Relaxed point defects in MoN2 (P-6m2)

Each is one defect in a periodic cell, named by the atoms that it adds and removes. Nearby atoms may have rearranged, and its site needn't be the most stable one. Unless it was free, the lattice is the bulk crystal's, which may come from another functional.

One interstitial Mo atom (Mo25N48, charge -2), loosely relaxed in r2SCAN:
73
Lattice="5.8118 0 -7.7523 -2.9059 5.0331 -7.7523 2.9059 5.0331 7.7523" pbc="T T T"
Mo 0 5.031 -11.619
Mo 2.781 4.963 -11.611
N 4.368 4.201 -10.406
N 2.929 6.714 -10.407
N 1.433 4.146 -10.343
N 1.456 4.144 -8.993
N 4.361 4.209 -9.016
N 2.932 6.707 -9.018
Mo 4.312 2.541 -7.793
Mo 2.911 5.031 -7.764
Mo 0.071 5.116 -7.803
Mo 4.366 7.548 -7.761
N 0.193 6.819 -6.553
N 5.567 1.633 -6.524
N 2.88 1.692 -6.508
N -1.636 4.001 -6.489
N 1.454 4.218 -6.513
N 4.345 4.203 -6.525
N 2.943 6.716 -6.515
N 5.818 6.676 -6.51
N 4.306 9.201 -6.513
Mo -1.441 5.881 -5.805
N 5.562 1.626 -5.154
N 2.88 1.695 -5.121
N -1.632 4.002 -5.126
N 1.458 4.218 -5.117
N 4.344 4.206 -5.136
N 2.941 6.718 -5.124
N 5.819 6.676 -5.128
N 0.201 6.811 -5.072
N 4.307 9.197 -5.122
Mo 1.451 2.524 -3.877
Mo 4.336 2.548 -3.873
Mo 2.918 5.035 -3.879
Mo 5.802 5.022 -3.893
Mo 4.372 7.538 -3.875
Mo 0.082 5.103 -3.82
Mo -1.339 7.548 -3.817
Mo 7.266 7.499 -3.848
Mo 1.533 7.588 -3.841
N 2.92 1.703 -2.662
N 0.011 1.674 -2.624
N 1.5 4.183 -2.617
N 4.365 4.215 -2.639
N 7.229 4.233 -2.649
N 0.072 6.738 -2.583
N 2.946 6.701 -2.625
N 5.802 6.691 -2.633
N 1.461 9.257 -2.61
N 2.961 1.725 -1.29
N 1.472 4.229 -1.251
N 4.365 4.226 -1.256
N 7.216 4.191 -1.288
N 0.003 1.679 -1.235
N 0.033 6.703 -1.213
N 2.933 6.703 -1.238
N 5.788 6.71 -1.248
N 1.468 9.243 -1.22
Mo 1.548 2.53 -0.051
Mo 4.433 2.557 -0.032
Mo 0.008 5.017 -0.001
Mo 2.919 5.035 0.001
Mo 5.803 5.038 -0.003
Mo 8.596 4.965 -0.031
Mo 1.471 7.503 -0.012
Mo 4.351 7.544 0.014
N 1.477 4.177 1.24
N 4.38 4.215 1.248
N 2.908 6.695 1.255
N 1.477 4.176 2.639
N 4.384 4.22 2.64
N 2.907 6.698 2.64
Mo 2.915 5.038 3.884

One interstitial Mo atom (Mo25N48, charge -4), loosely relaxed in r2SCAN:
73
Lattice="5.8118 0 -7.7523 -2.9059 5.0331 -7.7523 2.9059 5.0331 7.7523" pbc="T T T"
Mo 2.894 5.02 -11.63
Mo 4.344 7.509 -11.63
N 1.467 4.143 -10.419
N 4.35 4.168 -10.403
N 2.88 6.706 -10.399
N 1.514 4.137 -9.077
N 4.364 4.201 -9.023
N 2.918 6.698 -9.017
Mo 1.476 2.528 -7.773
Mo 4.316 2.53 -7.805
Mo 0.161 4.973 -7.806
Mo 2.901 5.009 -7.783
Mo 4.364 7.571 -7.786
N 5.616 1.737 -6.551
N 2.879 1.676 -6.526
N -1.463 4.022 -6.54
N 1.486 4.183 -6.492
N 4.344 4.21 -6.542
N 2.945 6.714 -6.548
N 5.811 6.687 -6.538
N 0.217 6.791 -6.543
N 4.322 9.209 -6.493
Mo -1.447 5.901 -5.94
N 4.338 4.205 -5.155
N 2.94 6.728 -5.16
N 5.818 6.672 -5.155
N 0.227 6.79 -5.152
N 2.864 1.687 -5.136
N 5.602 1.73 -5.142
N -1.472 4.005 -5.142
N 1.465 4.192 -5.105
N 4.344 9.218 -5.099
Mo 2.906 0.008 -3.881
Mo 1.446 2.513 -3.882
Mo 4.29 2.544 -3.871
Mo 0.004 5.03 -3.886
Mo 5.8 5.017 -3.907
Mo 2.922 5.06 -3.909
Mo 4.378 7.524 -3.905
Mo 7.267 7.48 -3.868
Mo 1.535 7.588 -3.866
N 1.481 4.231 -2.671
N 4.347 4.215 -2.653
N 7.239 4.201 -2.696
N 0.007 6.71 -2.656
N 5.798 6.674 -2.654
N 0 1.658 -2.636
N 2.888 1.69 -2.634
N 2.942 6.713 -2.647
N 1.464 9.242 -2.627
N 2.899 1.692 -1.251
N 4.346 4.227 -1.267
N 7.196 4.163 -1.333
N 1.481 4.282 -1.319
N -0.009 6.701 -1.268
N 2.94 6.712 -1.258
N 5.794 6.688 -1.266
N 0.004 1.658 -1.245
N 1.458 9.246 -1.235
Mo 4.412 2.543 -0.055
Mo 1.47 2.669 -0.061
Mo 8.569 4.95 -0.061
Mo 0.024 5.032 -0.032
Mo 2.901 5.042 -0.023
Mo 5.814 5.019 -0.021
Mo 1.46 7.499 -0.048
N 4.376 4.215 1.223
N 2.915 6.695 1.229
N 1.467 4.217 1.255
N 4.388 4.214 2.616
N 2.906 6.682 2.613
N 1.459 4.186 2.652
Mo 2.932 5.031 3.86

One interstitial Mo atom (Mo25N48, charge -1, atomic moments summing to 0.9 μB), loosely relaxed in r2SCAN:
73
Lattice="5.8118 0 -7.7523 -2.9059 5.0331 -7.7523 2.9059 5.0331 7.7523" pbc="T T T"
Mo 2.817 4.993 -11.601
N 1.431 4.152 -10.354
N 4.355 4.189 -10.393
N 2.908 6.72 -10.389
N 1.461 4.149 -9
N 4.351 4.21 -9.006
N 2.924 6.714 -9.003
Mo 4.308 2.545 -7.791
Mo 2.907 5.037 -7.759
Mo 0.053 5.078 -7.801
Mo 4.37 7.547 -7.757
N 2.877 1.692 -6.507
N 5.595 1.699 -6.522
N -1.541 4.007 -6.495
N 1.45 4.209 -6.514
N 4.336 4.207 -6.518
N 2.941 6.725 -6.512
N 5.818 6.679 -6.511
N 0.199 6.811 -6.528
N 4.334 9.215 -6.514
Mo -1.444 5.892 -5.811
N 2.877 1.695 -5.122
N 5.593 1.696 -5.136
N -1.543 4.008 -5.118
N 1.453 4.209 -5.12
N 4.337 4.208 -5.132
N 2.941 6.722 -5.125
N 5.817 6.678 -5.129
N 0.204 6.804 -5.106
N 4.335 9.213 -5.123
Mo 2.909 0.003 -3.872
Mo 1.446 2.52 -3.877
Mo 4.323 2.55 -3.862
Mo 2.913 5.04 -3.882
Mo 5.804 5.023 -3.887
Mo 4.375 7.541 -3.878
Mo 0.056 5.055 -3.826
Mo -1.392 7.547 -3.816
Mo 7.263 7.492 -3.847
Mo 1.524 7.578 -3.843
N 2.907 1.698 -2.655
N 0.005 1.665 -2.633
N 1.496 4.184 -2.617
N 4.359 4.22 -2.636
N 7.241 4.231 -2.64
N 0.044 6.721 -2.599
N 2.941 6.701 -2.629
N 5.796 6.688 -2.632
N 1.463 9.247 -2.623
N 2.937 1.711 -1.277
N 1.47 4.229 -1.252
N 4.365 4.225 -1.253
N 7.224 4.187 -1.273
N -0.011 1.677 -1.248
N 0.02 6.697 -1.222
N 2.931 6.693 -1.244
N 5.786 6.707 -1.247
N 1.465 9.227 -1.236
Mo 1.499 2.526 -0.056
Mo 4.424 2.555 -0.032
Mo 0.003 5.017 -0.002
Mo 2.919 5.028 0.003
Mo 5.809 5.041 -0.001
Mo 8.642 4.99 -0.036
Mo 1.474 7.494 -0.021
Mo 4.348 7.541 0.008
N 1.466 4.175 1.24
N 4.385 4.211 1.249
N 2.908 6.683 1.254
N 1.467 4.174 2.637
N 4.388 4.213 2.638
N 2.904 6.687 2.636
Mo 2.916 5.028 3.879

One interstitial Mo atom (Mo25N48, charge -3, atomic moments summing to 0.9 μB), loosely relaxed in r2SCAN:
73
Lattice="5.8118 0 -7.7523 -2.9059 5.0331 -7.7523 2.9059 5.0331 7.7523" pbc="T T T"
Mo 2.848 5.006 -11.63
N 1.456 4.143 -10.391
N 4.353 4.177 -10.413
N 2.897 6.715 -10.407
N 1.492 4.135 -9.049
N 4.359 4.202 -9.029
N 2.925 6.704 -9.023
Mo 4.311 2.534 -7.808
Mo 0.128 5.04 -7.814
Mo 2.906 5.02 -7.782
Mo 4.367 7.56 -7.783
N 5.606 1.705 -6.551
N 0.207 6.805 -6.557
N 2.88 1.682 -6.525
N -1.525 4.01 -6.526
N 1.472 4.199 -6.514
N 4.341 4.207 -6.543
N 2.945 6.718 -6.54
N 5.817 6.68 -6.539
N 4.324 9.21 -6.511
Mo -1.446 5.888 -5.893
N 4.335 4.206 -5.156
N 2.94 6.728 -5.15
N 5.817 6.673 -5.156
N 2.87 1.687 -5.139
N 5.598 1.705 -5.149
N -1.524 4.003 -5.139
N 1.459 4.199 -5.121
N 0.206 6.798 -5.139
N 4.337 9.212 -5.115
Mo 2.912 0 -3.884
Mo 1.444 2.518 -3.89
Mo 4.307 2.547 -3.881
Mo 2.913 5.047 -3.905
Mo 5.798 5.02 -3.912
Mo 0.036 5.055 -3.87
Mo -1.416 7.526 -3.859
Mo 4.384 7.534 -3.901
Mo 7.263 7.477 -3.866
Mo 1.523 7.583 -3.868
N 2.901 1.697 -2.657
N 1.488 4.208 -2.653
N 4.351 4.218 -2.658
N 7.236 4.215 -2.685
N 2.942 6.71 -2.652
N 5.795 6.678 -2.653
N 0.003 1.661 -2.64
N 0.03 6.718 -2.635
N 1.464 9.246 -2.63
N -0.003 1.666 -1.253
N 2.929 1.713 -1.28
N 4.355 4.231 -1.273
N 7.208 4.177 -1.323
N 1.477 4.259 -1.296
N 0.01 6.698 -1.252
N 2.937 6.706 -1.265
N 5.791 6.695 -1.267
N 1.468 9.244 -1.239
Mo 1.5 2.597 -0.064
Mo 4.424 2.553 -0.054
Mo 8.586 4.955 -0.058
Mo 0.018 5.021 -0.03
Mo 2.912 5.039 -0.023
Mo 5.814 5.029 -0.023
Mo 1.472 7.497 -0.045
Mo 4.368 7.549 -0.016
N 1.472 4.196 1.233
N 4.382 4.215 1.223
N 2.912 6.693 1.232
N 1.467 4.178 2.632
N 4.39 4.214 2.616
N 2.907 6.686 2.615
Mo 2.926 5.031 3.861

Mo in place of one N atom (Mo25N47, charge +1), loosely relaxed in r2SCAN:
72
Lattice="5.8118 0 -7.7523 -2.9059 5.0331 -7.7523 2.9059 5.0331 7.7523" pbc="T T T"
Mo 0.003 5.036 -11.612
Mo 2.937 5.053 -11.572
N 1.456 4.189 -10.375
N 4.367 4.208 -10.397
N 2.936 6.738 -10.313
N 1.44 4.194 -8.988
N 4.382 4.308 -9.019
N 2.891 6.717 -8.946
Mo 4.247 2.591 -7.936
Mo 0.005 5.038 -7.745
Mo 2.887 5.052 -7.741
Mo 4.352 7.538 -7.745
N 2.86 1.638 -6.519
N -1.44 4.174 -6.533
N 1.441 4.192 -6.51
N 4.335 4.216 -6.534
N -0.053 6.715 -6.49
N 2.888 6.714 -6.5
N 5.807 6.705 -6.509
N 4.31 9.244 -6.507
Mo 4.926 1.201 -6.172
N 2.861 1.681 -5.102
N -1.456 4.201 -5.132
N 1.447 4.198 -5.118
N 4.345 4.19 -5.131
N 0.017 6.721 -5.097
N 2.904 6.711 -5.116
N 5.805 6.708 -5.121
N 4.34 9.198 -5.095
N 6.029 1.805 -4.876
Mo 1.448 2.534 -3.872
Mo 0.009 5.034 -3.878
Mo 2.902 5.035 -3.88
Mo 5.798 5.031 -3.892
Mo 1.48 7.549 -3.871
Mo 4.357 7.538 -3.877
Mo 4.381 2.539 -3.809
Mo -1.353 7.602 -3.779
N -0.007 1.688 -2.675
N 5.781 6.691 -2.67
N 2.89 1.693 -2.612
N 1.441 4.19 -2.623
N 4.335 4.203 -2.628
N 7.25 4.238 -2.634
N 0.051 6.699 -2.604
N 2.91 6.7 -2.632
N 1.485 9.226 -2.649
N -0.063 1.651 -1.289
N 7.193 4.166 -1.258
N 5.725 6.667 -1.289
N 1.556 9.19 -1.275
N 2.852 1.689 -1.221
N 1.431 4.154 -1.229
N 4.305 4.175 -1.244
N 0.006 6.696 -1.22
N 2.891 6.692 -1.243
Mo 0.022 9.951 -0.161
Mo 1.365 2.476 0.018
Mo 4.319 2.517 0.02
Mo 0.008 5.034 0.012
Mo 2.885 5.008 0.009
Mo 5.734 4.998 -0.023
Mo 1.464 7.531 0.002
Mo 4.326 7.544 -0.018
N 2.895 6.7 1.243
N 1.424 4.153 1.26
N 4.317 4.178 1.255
N 4.364 4.196 2.643
N 2.907 6.715 2.628
N 1.465 4.199 2.652
Mo 2.918 5.048 3.872
Mo 1.455 7.554 3.857

Mo in place of one N atom (Mo25N47, charge +3), loosely relaxed in r2SCAN:
72
Lattice="5.8118 0 -7.7523 -2.9059 5.0331 -7.7523 2.9059 5.0331 7.7523" pbc="T T T"
Mo -0.005 5.035 -11.613
Mo 2.934 5.023 -11.594
N 1.452 4.188 -10.377
N 4.382 4.209 -10.396
N 2.923 6.728 -10.356
N 1.429 4.202 -8.992
N 4.365 4.274 -9.024
N 2.89 6.711 -8.977
Mo 4.279 2.595 -7.876
Mo 2.884 5.048 -7.75
Mo 4.351 7.522 -7.766
Mo -0.006 5.042 -7.741
Mo 5.813 5.021 -7.738
N 2.823 1.692 -6.53
N -1.441 4.166 -6.523
N 1.431 4.2 -6.509
N 4.331 4.224 -6.523
N -0.023 6.718 -6.489
N 2.893 6.709 -6.508
N 5.805 6.694 -6.513
N 4.333 9.171 -6.528
Mo 4.778 1.098 -6.002
N 2.83 1.711 -5.089
N -1.437 4.182 -5.127
N 1.442 4.197 -5.118
N 4.339 4.22 -5.126
N 0.035 6.716 -5.098
N 2.903 6.705 -5.12
N 5.804 6.706 -5.125
N 4.345 9.153 -5.091
N 6.098 1.843 -5.039
Mo 1.429 2.532 -3.86
Mo 0.015 5.032 -3.879
Mo 2.899 5.034 -3.877
Mo 5.806 5.04 -3.889
Mo 1.482 7.547 -3.874
Mo 4.355 7.528 -3.871
Mo 4.361 2.558 -3.834
Mo -1.374 7.591 -3.814
N 5.788 6.698 -2.656
N -0.015 1.688 -2.645
N 2.883 1.7 -2.609
N 1.439 4.183 -2.614
N 4.349 4.225 -2.632
N 7.26 4.236 -2.643
N 0.047 6.695 -2.618
N 2.905 6.7 -2.631
N 1.48 9.227 -2.648
N -0.048 1.659 -1.251
N 7.223 4.173 -1.266
N 5.75 6.692 -1.275
N 1.514 9.2 -1.272
N 2.852 1.702 -1.22
N 1.442 4.147 -1.224
N 4.323 4.182 -1.25
N 0.004 6.684 -1.234
N 2.889 6.698 -1.244
Mo 0.033 9.973 -0.116
Mo 1.39 2.483 0.043
Mo 4.335 2.52 0.013
Mo 2.893 5.016 0.008
Mo 5.753 5.002 -0.032
Mo 1.456 7.527 -0.001
Mo 4.321 7.558 -0.018
N 4.337 4.187 1.25
N 2.891 6.706 1.241
N 1.445 4.175 1.262
N 4.365 4.199 2.638
N 2.896 6.717 2.629
N 1.473 4.22 2.652
Mo 2.92 5.059 3.872
Mo 1.45 7.55 3.863

Mo in place of one N atom (Mo25N47, charge +5), loosely relaxed in r2SCAN:
72
Lattice="5.8118 0 -7.7523 -2.9059 5.0331 -7.7523 2.9059 5.0331 7.7523" pbc="T T T"
Mo 2.934 5.022 -11.576
N 1.447 4.19 -10.374
N 4.389 4.211 -10.386
N 2.924 6.723 -10.337
N 1.421 4.208 -8.992
N 4.347 4.262 -9.019
N 2.896 6.699 -8.969
Mo 4.326 2.548 -7.88
Mo 4.358 7.507 -7.769
Mo -0.015 5.05 -7.743
Mo 2.888 5.032 -7.746
N 4.326 9.138 -6.552
N 2.801 1.699 -6.546
N -1.455 4.185 -6.52
N 1.42 4.202 -6.511
N 4.347 4.195 -6.52
N -0.015 6.724 -6.488
N 2.899 6.697 -6.507
N 5.801 6.687 -6.51
Mo 4.674 1.028 -5.899
N 2.822 1.708 -5.107
N -1.436 4.189 -5.125
N 1.438 4.202 -5.124
N 4.35 4.213 -5.123
N 0.024 6.727 -5.109
N 2.905 6.703 -5.123
N 5.807 6.702 -5.124
N 4.329 9.155 -5.114
N 6.048 1.811 -5.023
Mo -1.453 2.52 -3.886
Mo 1.431 2.542 -3.867
Mo 0.019 5.034 -3.879
Mo 2.902 5.035 -3.88
Mo 5.811 5.04 -3.889
Mo 1.477 7.544 -3.876
Mo 4.357 7.528 -3.874
Mo 4.367 2.559 -3.814
Mo -1.386 7.583 -3.828
N -0.002 1.702 -2.655
N 5.781 6.702 -2.652
N 2.888 1.709 -2.607
N 1.446 4.187 -2.618
N 4.355 4.235 -2.629
N 7.262 4.221 -2.644
N 0.043 6.696 -2.622
N 2.912 6.703 -2.63
N 1.476 9.209 -2.636
N -0.006 1.689 -1.267
N 7.248 4.162 -1.274
N 2.888 6.712 -1.25
N 5.756 6.719 -1.282
N 1.502 9.182 -1.266
N 2.871 1.709 -1.226
N 1.461 4.157 -1.235
N 4.331 4.187 -1.249
N 0.005 6.679 -1.24
Mo 1.434 2.519 0.028
Mo 4.346 2.518 0.013
Mo 0.006 5.013 0.014
Mo 2.899 5.029 0.005
Mo 5.763 5.011 -0.036
Mo 1.447 7.534 0
Mo 4.316 7.565 -0.021
N 4.344 4.193 1.248
N 2.886 6.719 1.24
N 1.456 4.186 1.265
N 1.479 4.215 2.648
N 4.356 4.195 2.637
N 2.891 6.718 2.622
Mo 5.793 5.031 3.891
Mo 2.923 5.059 3.879
Mo 2.921 5.008 7.625

Mo in place of one N atom (Mo25N47, charge -1), loosely relaxed in r2SCAN:
72
Lattice="5.8118 0 -7.7523 -2.9059 5.0331 -7.7523 2.9059 5.0331 7.7523" pbc="T T T"
Mo 2.913 4.925 -11.549
N 1.424 4.134 -10.373
N 4.393 4.161 -10.378
N 2.92 6.65 -10.332
N 1.437 4.161 -8.987
N 4.378 4.236 -8.997
N 2.937 6.69 -8.96
Mo 4.109 2.5 -7.899
Mo 0.011 5.02 -7.755
Mo 2.909 5.029 -7.754
Mo 1.507 7.521 -7.756
Mo 4.385 7.58 -7.741
N 2.826 1.641 -6.523
N -1.481 4.24 -6.497
N 1.443 4.175 -6.518
N 4.395 4.229 -6.526
N 0.065 6.7 -6.522
N 2.928 6.7 -6.509
N 5.818 6.75 -6.508
N 4.389 9.269 -6.503
Mo 5.8 2.615 -6.338
N 2.889 1.637 -5.127
N -1.455 4.166 -5.104
N 1.446 4.173 -5.126
N 4.349 4.203 -5.121
N 0.016 6.695 -5.121
N 2.902 6.688 -5.123
N 5.807 6.693 -5.119
N 4.365 9.192 -5.112
N 5.84 1.427 -4.899
Mo 1.455 2.491 -3.892
Mo 4.372 2.455 -3.856
Mo 0.01 5.022 -3.885
Mo 2.899 5.011 -3.886
Mo 5.81 5 -3.889
Mo 1.456 7.532 -3.881
Mo 4.341 7.512 -3.892
Mo 2.905 10.026 -3.894
Mo -1.437 7.497 -3.834
N 2.939 1.613 -2.677
N 0.006 1.662 -2.657
N 1.454 4.202 -2.663
N 5.76 6.639 -2.69
N 4.35 4.155 -2.642
N 7.278 4.177 -2.63
N 0.01 6.712 -2.629
N 2.888 6.686 -2.643
N 1.452 9.222 -2.635
N 3.026 1.565 -1.317
N 0.012 1.756 -1.251
N 4.362 4.159 -1.251
N 1.467 4.268 -1.283
N 5.668 6.592 -1.329
N 2.871 6.715 -1.252
N 7.29 4.221 -1.235
N 0.009 6.757 -1.245
N 1.431 9.262 -1.239
Mo 1.706 2.562 -0.161
Mo 0.008 0.102 -0.006
Mo 5.795 5.014 -0.014
Mo 0.03 5.109 -0.02
Mo 2.918 5.054 -0.018
Mo 4.307 7.524 -0.012
Mo 1.439 7.587 0.003
N 1.467 4.25 1.233
N 4.364 4.173 1.23
N 2.883 6.715 1.239
N 1.478 4.207 2.639
N 4.356 4.174 2.624
N 2.903 6.692 2.627
Mo 2.921 5.021 3.874
Mo 1.464 7.515 3.87

Mo in place of one N atom (Mo25N47, charge -3), loosely relaxed in r2SCAN:
72
Lattice="5.8118 0 -7.7523 -2.9059 5.0331 -7.7523 2.9059 5.0331 7.7523" pbc="T T T"
Mo 2.942 5.065 -11.599
N 1.48 4.201 -10.376
N 4.378 4.257 -10.41
N 2.922 6.75 -10.33
N 4.386 4.375 -9.06
N 1.473 4.198 -8.994
N 2.878 6.753 -8.965
Mo 4.199 2.733 -7.877
Mo 0.019 5.013 -7.75
Mo 2.89 5.096 -7.749
Mo 5.807 5.052 -7.744
Mo 4.347 7.539 -7.744
N 2.84 1.613 -6.508
N -1.403 4.13 -6.511
N 1.461 4.195 -6.509
N 4.312 4.28 -6.505
N -0.07 6.706 -6.494
N 2.876 6.737 -6.492
N 5.819 6.716 -6.5
N 4.292 9.221 -6.491
Mo 4.951 1.213 -6.36
N 2.861 1.654 -5.115
N -1.429 4.194 -5.122
N 1.457 4.193 -5.123
N 4.344 4.22 -5.117
N 0.005 6.727 -5.107
N 2.906 6.717 -5.116
N 5.817 6.717 -5.116
N 4.333 9.199 -5.106
N 5.99 1.796 -4.926
Mo -1.446 2.517 -3.875
Mo 1.447 2.519 -3.867
Mo 0.017 5.038 -3.888
Mo 2.898 5.03 -3.872
Mo 5.805 5.036 -3.876
Mo 1.478 7.543 -3.877
Mo 4.365 7.538 -3.868
Mo 2.908 10.054 -3.87
Mo 4.38 2.537 -3.835
Mo -1.39 7.593 -3.8
N 1.511 9.212 -2.657
N -0.007 1.691 -2.635
N 2.893 1.681 -2.619
N 1.438 4.187 -2.618
N 4.326 4.19 -2.625
N 7.26 4.229 -2.612
N 0.045 6.715 -2.609
N 2.916 6.698 -2.629
N 5.795 6.701 -2.632
N 4.295 4.17 -1.253
N 5.744 6.663 -1.253
N 1.594 9.163 -1.302
N -0.091 1.643 -1.234
N 2.842 1.677 -1.231
N 1.416 4.15 -1.233
N 7.204 4.182 -1.241
N 0.023 6.715 -1.229
N 2.907 6.675 -1.248
Mo 0.1 9.848 -0.113
Mo 1.341 2.46 0.01
Mo 4.294 2.518 0.017
Mo 2.874 4.99 0.013
Mo 5.712 4.96 -0.012
Mo 1.498 7.506 0.002
Mo 4.324 7.52 -0.006
N 1.405 4.147 1.263
N 4.29 4.166 1.267
N 2.903 6.678 1.261
N 1.451 4.206 2.65
N 4.339 4.187 2.641
N 2.902 6.707 2.641
Mo 2.91 5.042 3.883

Mo in place of one N atom (Mo25N47, charge +2, atomic moments summing to 0.9 μB), loosely relaxed in r2SCAN:
72
Lattice="5.8118 0 -7.7523 -2.9059 5.0331 -7.7523 2.9059 5.0331 7.7523" pbc="T T T"
Mo -0.004 5.036 -11.61
Mo 2.939 5.047 -11.584
N 1.456 4.191 -10.377
N 4.372 4.212 -10.398
N 2.933 6.736 -10.328
N 1.434 4.199 -8.99
N 4.372 4.292 -9.024
N 2.892 6.715 -8.955
Mo 4.267 2.594 -7.914
Mo 4.353 7.528 -7.753
Mo 0 5.041 -7.742
Mo 2.885 5.049 -7.744
N 2.83 1.657 -6.521
N -1.441 4.17 -6.529
N 1.434 4.196 -6.509
N 4.334 4.218 -6.529
N -0.037 6.718 -6.487
N 2.891 6.71 -6.503
N 5.806 6.699 -6.511
N 4.306 9.2 -6.511
Mo 4.846 1.139 -6.098
N 2.839 1.692 -5.096
N -1.447 4.193 -5.131
N 1.444 4.198 -5.118
N 4.343 4.204 -5.13
N 0.028 6.72 -5.096
N 2.905 6.707 -5.117
N 5.804 6.707 -5.123
N 4.334 9.172 -5.09
N 6.074 1.833 -4.941
Mo 1.438 2.532 -3.868
Mo 0.012 5.034 -3.88
Mo 2.898 5.032 -3.878
Mo 5.803 5.034 -3.891
Mo 1.483 7.546 -3.872
Mo 4.357 7.534 -3.872
Mo 4.38 2.549 -3.823
Mo -1.362 7.598 -3.79
N -0.009 1.691 -2.665
N 5.786 6.695 -2.664
N 2.889 1.698 -2.613
N 1.441 4.186 -2.619
N 4.34 4.21 -2.633
N 7.258 4.237 -2.636
N 0.049 6.7 -2.609
N 2.91 6.699 -2.632
N 1.485 9.227 -2.649
N -0.052 1.659 -1.276
N 4.312 4.177 -1.25
N 7.211 4.17 -1.26
N 5.739 6.681 -1.283
N 1.534 9.195 -1.275
N 2.853 1.699 -1.222
N 1.438 4.148 -1.228
N 0.005 6.69 -1.225
N 2.892 6.695 -1.244
Mo 0.03 9.968 -0.143
Mo 1.377 2.477 0.028
Mo 4.326 2.519 0.018
Mo 0.005 5.028 0.014
Mo 2.889 5.011 0.008
Mo 5.732 4.994 -0.029
Mo 1.462 7.526 0.001
Mo 4.325 7.554 -0.019
N 2.892 6.703 1.24
N 1.436 4.163 1.263
N 4.324 4.181 1.253
N 4.363 4.196 2.641
N 2.901 6.717 2.626
N 1.472 4.21 2.652
Mo 2.92 5.055 3.871
Mo 1.452 7.552 3.858

Mo in place of one N atom (Mo25N47, charge +4, atomic moments summing to 0.9 μB), loosely relaxed in r2SCAN:
72
Lattice="5.8118 0 -7.7523 -2.9059 5.0331 -7.7523 2.9059 5.0331 7.7523" pbc="T T T"
Mo 2.933 5.025 -11.587
N 1.45 4.19 -10.375
N 4.386 4.212 -10.391
N 2.923 6.726 -10.346
N 1.426 4.205 -8.993
N 4.356 4.273 -9.023
N 2.893 6.706 -8.973
Mo 4.3 2.575 -7.879
Mo 4.354 7.515 -7.767
Mo -0.009 5.045 -7.742
Mo 2.885 5.041 -7.748
Mo 5.814 5.018 -7.738
N 2.814 1.695 -6.537
N -1.445 4.174 -6.521
N 1.426 4.2 -6.509
N 4.339 4.21 -6.522
N -0.021 6.72 -6.488
N 2.896 6.704 -6.507
N 5.803 6.69 -6.511
N 4.328 9.156 -6.54
Mo 4.732 1.066 -5.959
N 2.827 1.71 -5.096
N -1.436 4.185 -5.126
N 1.441 4.199 -5.121
N 4.343 4.216 -5.125
N 0.029 6.721 -5.103
N 2.904 6.705 -5.121
N 5.806 6.704 -5.124
N 4.337 9.155 -5.1
N 6.074 1.828 -5.029
Mo 2.895 0.002 -3.861
Mo 1.429 2.535 -3.863
Mo 0.018 5.032 -3.879
Mo 2.9 5.035 -3.878
Mo 5.807 5.04 -3.889
Mo 1.48 7.545 -3.875
Mo 4.356 7.528 -3.872
Mo 4.364 2.557 -3.825
Mo -1.379 7.588 -3.819
N 5.785 6.7 -2.655
N -0.01 1.693 -2.649
N 2.885 1.704 -2.608
N 1.443 4.185 -2.615
N 4.35 4.229 -2.631
N 7.261 4.23 -2.644
N 0.045 6.696 -2.62
N 2.909 6.702 -2.63
N 1.481 9.218 -2.642
N -0.029 1.671 -1.258
N 7.233 4.169 -1.27
N 5.753 6.703 -1.279
N 1.512 9.19 -1.27
N 2.86 1.706 -1.223
N 1.451 4.151 -1.229
N 4.325 4.183 -1.25
N 0.004 6.682 -1.237
N 2.889 6.706 -1.247
Mo 0.025 10.001 -0.122
Mo 1.411 2.499 0.036
Mo 4.34 2.519 0.013
Mo 2.895 5.021 0.007
Mo 5.755 5.005 -0.035
Mo 1.452 7.53 -0.001
Mo 4.32 7.561 -0.019
N 4.339 4.189 1.25
N 2.889 6.712 1.24
N 1.451 4.178 1.264
N 4.361 4.197 2.638
N 2.894 6.717 2.625
N 1.476 4.217 2.65
Mo 2.921 5.059 3.876
Mo 1.452 7.551 3.865

Mo in place of one N atom (Mo25N47, charge -2, atomic moments summing to 0.9 μB), loosely relaxed in r2SCAN:
72
Lattice="5.8118 0 -7.7523 -2.9059 5.0331 -7.7523 2.9059 5.0331 7.7523" pbc="T T T"
Mo 0.005 5.03 -11.628
Mo 2.943 5.065 -11.6
N 1.476 4.201 -10.381
N 4.378 4.255 -10.416
N 2.924 6.747 -10.328
N 4.385 4.368 -9.06
N 1.47 4.201 -8.995
N 2.882 6.745 -8.958
Mo 4.187 2.731 -7.892
Mo 0.021 5.016 -7.752
Mo 2.886 5.087 -7.746
Mo 5.81 5.051 -7.746
Mo 4.346 7.54 -7.744
N 2.838 1.631 -6.51
N -1.397 4.129 -6.513
N 1.457 4.195 -6.507
N 4.314 4.269 -6.507
N -0.068 6.708 -6.493
N 2.881 6.732 -6.496
N 5.816 6.712 -6.503
N 4.292 9.225 -6.502
Mo 4.966 1.196 -6.353
N 2.861 1.667 -5.11
N -1.428 4.191 -5.121
N 1.454 4.192 -5.118
N 4.343 4.215 -5.114
N 0.007 6.727 -5.102
N 2.909 6.714 -5.114
N 5.813 6.712 -5.113
N 4.335 9.201 -5.107
N 5.996 1.807 -4.908
Mo -1.452 2.517 -3.874
Mo 1.444 2.518 -3.864
Mo 0.019 5.041 -3.886
Mo 2.897 5.03 -3.871
Mo 5.803 5.034 -3.874
Mo 1.482 7.542 -3.878
Mo 4.366 7.542 -3.87
Mo 4.381 2.544 -3.83
Mo -1.387 7.596 -3.794
N 1.518 9.211 -2.667
N -0.011 1.689 -2.637
N 2.894 1.683 -2.619
N 1.436 4.187 -2.619
N 4.324 4.191 -2.625
N 7.257 4.23 -2.612
N 0.046 6.714 -2.611
N 2.916 6.698 -2.631
N 5.787 6.699 -2.638
N 5.733 6.665 -1.257
N 1.608 9.158 -1.31
N -0.093 1.643 -1.233
N 2.846 1.677 -1.227
N 1.415 4.148 -1.23
N 4.29 4.168 -1.247
N 7.2 4.183 -1.235
N 0.022 6.713 -1.227
N 2.905 6.673 -1.246
Mo 0.119 9.842 -0.129
Mo 1.343 2.46 0.006
Mo 4.3 2.516 0.019
Mo 2.868 4.992 0.015
Mo 5.699 4.971 -0.011
Mo 1.493 7.502 0.002
Mo 4.324 7.531 -0.008
N 1.405 4.144 1.265
N 4.289 4.167 1.266
N 2.9 6.679 1.258
N 4.341 4.189 2.646
N 2.9 6.708 2.643
N 1.454 4.203 2.656
Mo 2.913 5.047 3.886
